Relaxed structures: Fm-3m Na2S(111) on Fd-3m Si(111)

3 cells of Na2S(111) on 4 of Si(111), with [11-2] along [10-1]; the film is strained by −3.2% and −3.2% in the plane and +2.1% along its normal. The learned potential PET-MAD placed the film on the substrate, for up to three pairs of terminations. DFT then relaxed up to 6 Å on each side of the interface, with the rest of the substrate held and the rest of the film rigid, and the same atoms of each slab alone.

The interface (4 H, 30 Na, 15 S and 64 Si atoms), relaxed in r2SCAN+rVV10:
113
Lattice="7.6806 0 0 -3.8403 6.6516 0 0 0 57.6" pbc="T T F"
H 0.012 0.006 6.658
H 3.852 0.006 6.658
H -1.909 3.332 6.658
H 1.932 3.332 6.658
Si 0.009 0.004 8.152
Si 3.849 0.004 8.152
Si -1.912 3.33 8.152
Si 1.929 3.33 8.152
Si 1.928 1.111 8.908
Si 5.768 1.111 8.908
Si 0.008 4.437 8.908
Si 3.848 4.437 8.908
Si 1.929 1.112 11.257
Si 5.77 1.112 11.257
Si 0.009 4.438 11.257
Si 3.85 4.438 11.257
Si 0.01 2.22 12.037
Si 3.85 2.22 12.037
Si -1.911 5.546 12.037
Si 1.93 5.546 12.037
Si 0 2.217 14.384
Si 3.84 2.217 14.384
Si -1.92 5.543 14.384
Si 1.92 5.543 14.384
Si 0 0 15.168
Si 3.84 0 15.168
Si -1.92 3.326 15.168
Si 1.92 3.326 15.168
Si 0 0 17.519
Si 3.84 0 17.519
Si -1.92 3.326 17.519
Si 1.92 3.326 17.519
Si 1.92 1.109 18.303
Si 5.76 1.109 18.303
Si 0 4.434 18.303
Si 3.84 4.434 18.303
Si 1.92 1.109 20.655
Si 5.76 1.109 20.655
Si 0 4.434 20.655
Si 3.84 4.434 20.655
Si 0 2.217 21.439
Si 3.84 2.217 21.439
Si -1.92 5.543 21.439
Si 1.92 5.543 21.439
Si 0 2.217 23.79
Si 3.84 2.217 23.79
Si -1.92 5.543 23.79
Si 1.92 5.543 23.79
Si 0 0 24.574
Si 3.84 0 24.574
Si -1.92 3.326 24.574
Si 1.92 3.326 24.574
Si 3.846 0.005 26.927
Si 1.911 3.332 26.926
Si 3.837 6.647 26.926
Si 5.758 3.326 26.971
Si 1.92 1.111 27.671
Si 5.766 1.089 27.728
Si 3.815 4.439 27.719
Si 0.01 4.454 27.721
Si 1.894 1.11 30.054
Si 5.829 1.097 30.103
Si 3.795 4.41 30.091
Si -0.034 4.492 30.087
Si 3.855 2.16 30.647
Si -1.994 5.561 30.747
Si 0.036 2.283 30.772
Si 1.902 5.539 30.996
S 1.905 5.507 33.239
Na -0.491 1.257 33.341
Na 3.278 3.034 33.312
Na -0.907 5.467 33.348
S 1.914 1.043 34.783
S 5.737 3.257 34.758
Na 4.485 1.019 35.451
Na 0.618 3.257 35.497
Na 4.449 5.475 35.471
Na 1.912 1.037 37.481
Na 5.735 3.255 37.47
Na 1.903 5.473 37.78
S 4.472 1.027 38.49
S 0.627 3.267 38.485
S 4.45 5.473 38.486
Na 7.023 1.038 39.485
Na 3.183 3.256 39.485
Na -0.657 5.473 39.485
Na 4.463 1.038 41.337
Na 0.623 3.255 41.337
Na 4.463 5.472 41.337
S 7.024 1.038 42.321
S 3.184 3.255 42.321
S -0.656 5.473 42.321
Na 1.903 1.038 43.303
Na 5.743 3.256 43.303
Na 1.903 5.473 43.303
Na 7.023 1.038 45.155
Na 3.183 3.255 45.155
Na -0.658 5.472 45.155
S 1.904 1.038 46.139
S 5.744 3.255 46.139
S 1.904 5.473 46.139
Na 4.462 1.037 47.118
Na 0.621 3.254 47.118
Na 4.462 5.471 47.118
Na 1.911 1.041 48.946
Na 5.752 3.258 48.946
Na 1.911 5.475 48.946
S 4.472 1.042 49.964
S 0.632 3.259 49.964
S 4.472 5.476 49.964
Na 7.03 1.04 50.887
Na 3.19 3.257 50.887
Na -0.65 5.474 50.887

The strained slab of Fm-3m Na2S(111) alone (30 Na and 15 S atoms), relaxed in r2SCAN+rVV10:
45
Lattice="7.6806 0 0 -3.8403 6.6516 0 0 0 30.24" pbc="T T F"
Na 7.02 1.042 6.561
Na 3.186 3.259 6.561
Na -0.655 5.477 6.559
S 1.907 1.041 7.485
S 5.747 3.26 7.486
S 1.907 5.476 7.485
Na 4.467 1.042 8.506
Na 0.627 3.257 8.503
Na 4.467 5.477 8.505
Na 1.902 1.039 10.325
Na 5.742 3.258 10.32
Na 1.9 5.473 10.326
S 4.464 1.041 11.307
S 0.622 3.257 11.31
S 4.463 5.475 11.31
Na 7.023 1.041 12.279
Na 3.183 3.258 12.279
Na -0.658 5.476 12.279
Na 4.462 1.04 14.131
Na 0.622 3.257 14.131
Na 4.462 5.475 14.131
S 7.024 1.041 15.114
S 3.184 3.258 15.114
S -0.657 5.475 15.114
Na 1.902 1.041 16.097
Na 5.743 3.258 16.097
Na 1.903 5.476 16.097
Na 7.023 1.04 17.949
Na 3.182 3.257 17.949
Na -0.658 5.475 17.949
S 1.903 1.041 18.933
S 5.744 3.258 18.933
S 1.903 5.475 18.933
Na 4.461 1.04 19.912
Na 0.621 3.257 19.912
Na 4.461 5.474 19.912
Na 1.911 1.044 21.739
Na 5.751 3.261 21.739
Na 1.911 5.478 21.739
S 4.472 1.045 22.758
S 0.632 3.262 22.758
S 4.472 5.479 22.758
Na 7.03 1.042 23.681
Na 3.189 3.26 23.681
Na -0.651 5.477 23.681
